Relaxed structures: Cmcm ScSi(010) on R-3m Ti8C5(01-12)

5 cells of ScSi(010) on 2 of Ti8C5(01-12), with [201] along [2-201]; the film is strained by +5.0% and −3.0% in the plane and +0.2% along its normal. The learned potential PET-MAD placed the film on the substrate, for up to three pairs of terminations. DFT then relaxed up to 6 Å on each side of the interface, with the rest of the substrate held and the rest of the film rigid, and the same atoms of each slab alone.

The interface (30 C, 30 Sc, 30 Si and 48 Ti atoms), relaxed in r2SCAN+rVV10:
138
Lattice="6.0741 6.117 0 -6.0741 6.117 0 0 0 40.32" pbc="T T F"
C 2.959 3.055 7.398
C -0.126 6.115 7.393
C 5.948 6.115 7.393
C 2.959 9.172 7.398
Ti -1.568 1.587 7.542
C -0.115 3.057 7.463
Ti -1.569 4.529 7.544
Ti -1.568 7.704 7.542
C -0.115 9.174 7.463
Ti -1.569 10.646 7.544
Ti 1.358 1.585 7.551
Ti 1.357 4.527 7.552
Ti 1.358 7.702 7.551
Ti 1.357 10.643 7.552
C 1.42 1.528 9.607
Ti -0.033 3.057 9.612
Ti 2.87 3.057 9.623
C 1.419 4.585 9.608
Ti -3.209 6.116 9.638
Ti -0.028 6.117 9.628
Ti 2.865 6.116 9.638
Ti 6.046 6.117 9.628
C 1.42 7.645 9.607
Ti -0.033 9.174 9.612
Ti 2.87 9.174 9.623
C 1.419 10.702 9.608
C 2.962 3.058 11.746
Ti -4.596 4.635 11.701
Ti 1.478 4.635 11.701
C -0.081 6.115 11.749
C 5.993 6.115 11.749
Ti -4.597 7.601 11.702
Ti 1.477 7.601 11.702
C 2.962 9.175 11.746
Ti -1.64 4.628 11.809
Ti 4.434 4.628 11.809
C -3.115 6.116 11.754
C 2.959 6.116 11.754
Ti -1.641 7.606 11.809
Ti 4.434 7.606 11.809
Ti -3.005 3.055 13.912
C -1.571 4.581 13.903
C 4.484 4.588 13.896
Ti -3.025 6.111 13.861
Ti -0.128 6.114 13.89
Ti 3.036 6.121 13.856
Ti 5.923 6.119 13.909
C -1.578 7.644 13.887
C 4.495 7.647 13.912
Ti -3.022 9.172 13.894
Ti -0.133 9.177 13.926
Ti -0.119 3.052 13.976
Ti -1.524 1.567 16.03
C 2.977 3.04 16.03
Ti -1.491 4.535 15.994
C 0.012 6.115 16.02
Ti -1.506 7.686 15.967
C -0.037 9.18 15.996
Ti -1.546 10.67 15.986
Ti 1.401 1.537 16.086
C -0.046 3.04 16.116
Ti 1.438 4.516 16.141
C 6.008 6.095 16.072
Ti 1.475 7.713 16.102
C 3.01 9.187 16.084
Ti 1.439 10.664 16.058
Ti 2.912 2.944 18.047
Ti -3.103 6.038 17.986
Ti 0.068 6.194 18.037
Ti -0.005 9.226 18.052
C -4.56 7.499 18.225
Ti 2.944 9.225 18.18
Ti 0.03 12.162 18.157
Ti 0.148 2.97 18.307
C 1.489 7.747 18.257
C 1.502 10.707 18.307
C 1.492 4.577 18.422
Ti 2.795 6.161 18.518
Si -1.545 7.608 19.476
Sc -4.082 6.609 20.456
Sc 1.057 8.539 20.493
Sc 3.342 3.909 20.592
Sc -0.248 5.147 20.56
Sc 4.57 7.606 20.61
Si -2.698 3.967 21.018
Si -0.321 11.225 20.996
Si 0.829 2.771 21.177
Si 2.25 6.292 21.195
Si 1.528 10.647 22.546
Si -0.952 3.337 22.718
Si 4.03 5.721 22.723
Si 0.352 6.931 22.669
Si -3.352 8.226 22.655
Sc -2.133 5.818 23.217
Sc -0.873 9.349 23.222
Sc 0.324 0.877 23.27
Sc 1.54 4.522 23.302
Sc 2.75 8.184 23.276
Sc -0.895 3.305 25.428
Sc 3.964 5.752 25.428
Sc 0.32 6.975 25.428
Sc -3.325 8.198 25.428
Sc 1.535 10.645 25.428
Si 0.319 0.859 26.025
Si 1.534 4.529 26.025
Si -2.111 5.753 26.025
Si 2.749 8.199 26.025
Si -0.896 9.423 26.025
Si 3.356 3.917 27.604
Si -0.288 5.141 27.604
Si -3.932 6.364 27.604
Si 4.571 7.588 27.604
Si 0.927 8.811 27.604
Sc 0.927 2.693 28.2
Sc -2.718 3.917 28.2
Sc 2.141 6.364 28.2
Sc -1.503 7.587 28.2
Sc -0.288 11.257 28.2
Sc 3.353 3.917 30.341
Sc -0.292 5.141 30.341
Sc -3.936 6.364 30.341
Sc 4.568 7.588 30.341
Sc 0.923 8.811 30.341
Si 0.922 2.695 30.958
Si -2.722 3.918 30.958
Si 2.137 6.365 30.958
Si -1.508 7.588 30.958
Si -0.293 11.259 30.958
Si -0.898 3.309 32.517
Si 3.961 5.756 32.517
Si 0.316 6.979 32.517
Si -3.328 8.203 32.517
Si 1.531 10.649 32.517
Sc 0.315 0.862 33.004
Sc 1.53 4.532 33.004
Sc -2.114 5.755 33.004
Sc 2.745 8.202 33.004
Sc -0.899 9.425 33.004

The strained slab of Cmcm ScSi(010) alone (30 Sc and 30 Si atoms), relaxed in r2SCAN+rVV10:
60
Lattice="6.0741 6.117 0 -6.0741 6.117 0 0 0 25.6" pbc="T T F"
Sc 3.34 3.877 6.591
Sc -0.305 5.101 6.591
Sc -3.949 6.324 6.591
Sc 4.554 7.547 6.591
Sc 0.91 8.771 6.591
Si 0.91 2.654 7.013
Si -2.734 3.877 7.013
Si 2.125 6.324 7.013
Si -1.52 7.547 7.013
Si -0.305 11.218 7.013
Si -0.912 3.265 8.659
Si 3.947 5.712 8.659
Si 0.303 6.936 8.659
Si -3.342 8.159 8.659
Si 1.518 10.606 8.659
Sc 0.303 0.819 9.237
Sc 1.518 4.489 9.237
Sc -2.127 5.712 9.237
Sc 2.732 8.159 9.237
Sc -0.912 9.382 9.237
Sc -0.911 3.265 11.415
Sc 3.949 5.711 11.415
Sc 0.304 6.935 11.415
Sc -3.34 8.158 11.415
Sc 1.519 10.605 11.415
Si 0.303 0.819 12.012
Si 1.518 4.489 12.012
Si -2.127 5.712 12.012
Si 2.733 8.159 12.012
Si -0.912 9.383 12.012
Si 3.341 3.877 13.59
Si -0.304 5.101 13.59
Si -3.948 6.324 13.59
Si 4.555 7.547 13.59
Si 0.911 8.771 13.59
Sc 0.911 2.653 14.187
Sc -2.734 3.876 14.187
Sc 2.126 6.323 14.187
Sc -1.519 7.547 14.187
Sc -0.304 11.217 14.187
Sc 3.337 3.877 16.328
Sc -0.308 5.101 16.328
Sc -3.952 6.324 16.328
Sc 4.552 7.547 16.328
Sc 0.907 8.771 16.328
Si 0.906 2.655 16.944
Si -2.738 3.878 16.944
Si 2.121 6.325 16.944
Si -1.523 7.548 16.944
Si -0.309 11.218 16.944
Si -0.914 3.269 18.503
Si 3.945 5.715 18.503
Si 0.3 6.939 18.503
Si -3.344 8.162 18.503
Si 1.515 10.609 18.503
Sc 0.299 0.821 18.991
Sc 1.514 4.492 18.991
Sc -2.13 5.715 18.991
Sc 2.729 8.162 18.991
Sc -0.915 9.385 18.991

The interface (30 C, 30 Sc, 30 Si and 48 Ti atoms), relaxed in r2SCAN+rVV10:
138
Lattice="6.0741 6.117 0 -6.0741 6.117 0 0 0 40.32" pbc="T T F"
C 1.436 1.53 7.407
C 1.437 4.582 7.408
C 1.436 7.647 7.407
C 1.437 10.699 7.408
Ti 0.032 3.059 7.571
Ti 2.874 3.056 7.616
Ti -6.067 6.116 7.615
Ti -3.218 6.114 7.551
Ti 0.007 6.116 7.615
Ti 2.856 6.114 7.551
Ti 0.032 9.177 7.571
Ti 2.874 9.173 7.616
C 2.949 3.057 9.633
Ti -4.592 4.628 9.643
Ti 1.482 4.628 9.643
C -3.113 6.116 9.622
C -0.055 6.115 9.632
C 2.961 6.116 9.622
C 6.019 6.115 9.632
Ti -4.592 7.605 9.643
Ti 1.482 7.605 9.643
C 2.949 9.174 9.633
Ti -1.631 4.632 9.674
Ti 4.444 4.632 9.674
Ti -1.631 7.601 9.675
Ti 4.443 7.601 9.675
Ti -3.026 6.116 11.721
Ti 3.049 6.116 11.721
Ti -3.008 3.058 11.774
Ti -0.13 3.057 11.812
C -1.575 4.586 11.772
C 4.499 4.586 11.772
Ti -0.145 6.116 11.766
Ti 5.929 6.116 11.766
C -1.576 7.645 11.773
C 4.498 7.645 11.773
Ti -3.008 9.175 11.774
Ti -0.13 9.174 11.812
Ti -1.514 1.56 13.864
Ti 1.423 1.582 13.949
C -0.036 3.067 13.917
C 3 3.062 13.945
Ti -1.501 4.543 13.869
C -0.024 6.123 13.929
C 6.034 6.109 13.91
Ti -1.501 7.698 13.877
C -0.034 9.167 13.916
C 3.01 9.165 13.906
Ti 1.44 10.645 13.928
Ti -1.517 10.664 13.872
Ti 1.447 4.555 14.002
Ti 1.459 7.682 13.975
Ti -3.153 6.131 15.924
C 1.451 1.515 16.019
Ti 0.02 3.053 16.03
Ti 3.003 9.146 16.028
Ti 0.081 9.175 16.017
C 1.536 10.683 16.001
Ti 2.892 3.089 16.106
C 1.478 4.613 16.124
Ti 0.115 6.174 16.078
C 1.57 7.657 16.094
Ti 0.033 12.175 16.053
Ti 2.974 6.106 16.203
C -2.999 6.125 17.921
Ti -4.355 4.559 18.037
Ti -1.453 4.803 18.069
Ti -4.578 7.474 18.056
Ti -1.694 7.703 18.064
C -2.675 3.097 18.193
Ti 1.689 7.711 18.236
C 2.814 3.013 18.323
Ti 1.47 4.723 18.282
C -0.033 6.402 18.267
C 0.018 11.957 18.267
Ti 4.404 4.493 18.367
C 3.054 6.115 18.368
Ti 4.656 7.478 18.389
Si -2.991 6.12 19.856
Sc 2.032 2.523 20.529
Sc -1.946 3.623 20.508
Sc -0.435 7.09 20.482
Sc 0.5 11.309 20.493
Sc 3.036 6.143 20.645
Si 1.755 8.623 21.04
Si -0.653 1.377 21.125
Si 0.691 4.76 21.131
Si -1.7 9.802 21.072
Si -1.174 5.455 22.636
Si 0.031 9.209 22.64
Si 2.52 4.276 22.718
Si -4.843 6.816 22.657
Si 3.601 8.012 22.707
Sc -3.649 4.377 23.232
Sc -2.361 7.9 23.229
Sc 0.025 3.073 23.301
Sc 4.904 5.588 23.291
Sc 1.21 6.705 23.284
Sc 2.456 4.307 25.435
Sc -1.189 5.53 25.435
Sc -4.833 6.754 25.435
Sc 3.671 7.977 25.435
Sc 0.026 9.201 25.435
Si 0.025 3.085 26.032
Si -3.619 4.308 26.032
Si 4.885 5.531 26.032
Si 1.24 6.755 26.032
Si -2.404 7.978 26.032
Si 1.848 2.473 27.611
Si -1.796 3.696 27.611
Si 3.063 6.143 27.611
Si -0.582 7.366 27.611
Si 0.633 11.037 27.611
Sc -0.582 1.249 28.207
Sc 0.633 4.919 28.207
Sc -3.011 6.142 28.207
Sc 1.848 8.589 28.207
Sc -1.797 9.812 28.207
Sc 1.844 2.473 30.348
Sc -1.8 3.696 30.348
Sc 3.059 6.143 30.348
Sc -0.585 7.366 30.348
Sc 0.63 11.037 30.348
Si -0.586 1.25 30.964
Si 0.628 4.92 30.964
Si -3.016 6.144 30.964
Si 1.843 8.591 30.964
Si -1.801 9.814 30.964
Si 2.452 4.311 32.523
Si -1.192 5.535 32.523
Si -4.837 6.758 32.523
Si 3.667 7.981 32.523
Si 0.023 9.205 32.523
Sc 0.022 3.087 33.011
Sc -3.623 4.311 33.011
Sc 4.881 5.534 33.011
Sc 1.237 6.757 33.011
Sc -2.408 7.981 33.011
